Relaxed structures: In0.125Ga0.875As/In0.5Al0.4375Ga0.0625As on In0.375Al0.625As(001)

Each layer is strained to the substrate's lattice, and an alloy is one quasirandom cell.

Bulk In0.125Ga0.875As, strained in its (001) plane (In0.125Ga0.875As), relaxed in r2SCAN+rVV10:
{"group": "C2", "cell": {"a": 11.646, "b": 11.646, "c": 11.194, "beta": 90.0}, "sites": [["As", "2a", 0, 0.2501, 0], ["As", "2a", 0, 0.7386, 0], ["As", "2b", 0, 0.2516, 0.5], ["As", "2b", 0, 0.7501, 0.5], ["As", "4c", 0.001, 0.4991, 0.2523], ["As", "4c", 0.0056, 0.0055, 0.257], ["As", "4c", 0.2441, 0.2451, 0.2594], ["As", "4c", 0.2446, 0.5058, 0.9926], ["As", "4c", 0.2493, 0.4992, 0.4977], ["As", "4c", 0.25, 0.7499, 0.25], ["Ga", "4c", 0.1231, 0.3751, 0.8728], ["Ga", "4c", 0.1233, 0.3749, 0.3771], ["Ga", "4c", 0.1248, 0.1269, 0.6233], ["Ga", "4c", 0.1249, 0.6229, 0.6223], ["Ga", "4c", 0.1251, 0.6228, 0.1266], ["Ga", "4c", 0.1251, 0.1272, 0.1279], ["Ga", "4c", 0.1269, 0.875, 0.3771], ["In", "4c", 0.127, 0.8753, 0.8731]]}

A superlattice of the two layers (11 Al, 48 As, 21 Ga and 16 In atoms), relaxed in r2SCAN:
96
Lattice="8.235 0 0 0 8.235 0 0 0 34.5378" pbc="T T T"
In 0.033 8.199 0.643
Ga 0.037 4.165 0.663
Ga 4.081 4.155 0.703
Ga 4.072 8.194 0.683
As 6.186 4.238 1.999
As 2.051 4.127 2.126
As 6.086 8.12 2.061
As 2.137 8.233 2.189
Ga 2.069 2.074 3.53
In 6.165 2.076 3.468
Ga 2.069 6.167 3.536
Ga 6.163 6.165 3.515
As 4.12 6.165 4.918
As 8.23 6.179 4.899
As 0.077 2.058 4.958
As 4.039 2.068 4.976
Ga 0.012 4.129 6.303
Ga 4.106 4.128 6.305
Ga 0.012 8.225 6.306
Ga 4.105 8.224 6.311
As 6.179 0.002 7.677
As 2.071 4.129 7.678
As 6.164 4.116 7.657
As 2.056 8.226 7.698
Ga 6.166 2.071 9.049
Ga 2.069 6.166 9.05
Ga 6.164 6.165 9.044
Ga 2.07 2.072 9.053
As 0 2.144 10.397
As 0.008 6.091 10.378
As 4.107 6.186 10.438
As 4.12 2.049 10.457
Ga 0.015 4.129 11.839
Ga 4.111 4.128 11.807
In 0.016 8.224 11.868
Ga 4.108 8.222 11.856
As 2.085 4.115 13.229
As 6.162 4.191 13.17
As 6.079 8.152 13.295
As 2.16 0.005 13.354
Ga 2.105 2.095 14.68
In 6.142 2.092 14.729
Ga 2.098 6.141 14.663
Ga 6.138 6.134 14.666
As 0.004 6.084 15.984
As 0.124 2.146 16.111
As 4.114 6.15 16.105
As 4 2.071 16.232
Al 4.085 4.147 17.542
Al 0.044 4.153 17.499
In 0.046 8.194 17.541
Al 4.081 8.195 17.516
As 6.19 4.121 18.81
As 6.065 0 18.927
As 2.055 4.236 18.938
As 2.184 8.125 19.054
In 2.095 2.097 20.469
In 6.139 2.099 20.465
Al 2.092 6.143 20.477
In 6.14 6.14 20.47
As 0.105 6.173 21.882
As 8.232 2.055 21.998
As 4.006 6.059 21.999
As 4.119 2.166 22.115
In 0.039 4.152 23.53
Al 4.086 4.151 23.529
In 0.039 8.192 23.526
In 4.083 8.195 23.522
As 6.072 4.224 24.952
As 2.174 4.12 25.065
As 6.178 8.127 25.062
As 2.061 0.001 25.175
Al 2.091 2.09 26.478
In 6.139 2.09 26.476
Al 2.087 6.148 26.471
Ga 6.139 6.141 26.472
As 0 6.06 27.789
As 0.106 2.171 27.894
As 4.109 6.181 27.9
As 4.004 2.051 28.005
Al 0.03 4.149 29.32
Al 4.091 4.145 29.3
In 0.034 8.201 29.305
Al 4.087 8.205 29.338
As 6.163 4.121 30.608
As 6.084 0.006 30.733
As 2.078 4.23 30.716
As 2.155 8.133 30.843
In 2.095 2.104 32.262
In 6.131 2.107 32.269
Al 2.091 6.138 32.255
In 6.132 6.138 32.266
As 0.106 6.075 33.669
As 8.233 2.169 33.795
As 3.998 6.158 33.798
As 4.109 2.07 33.923
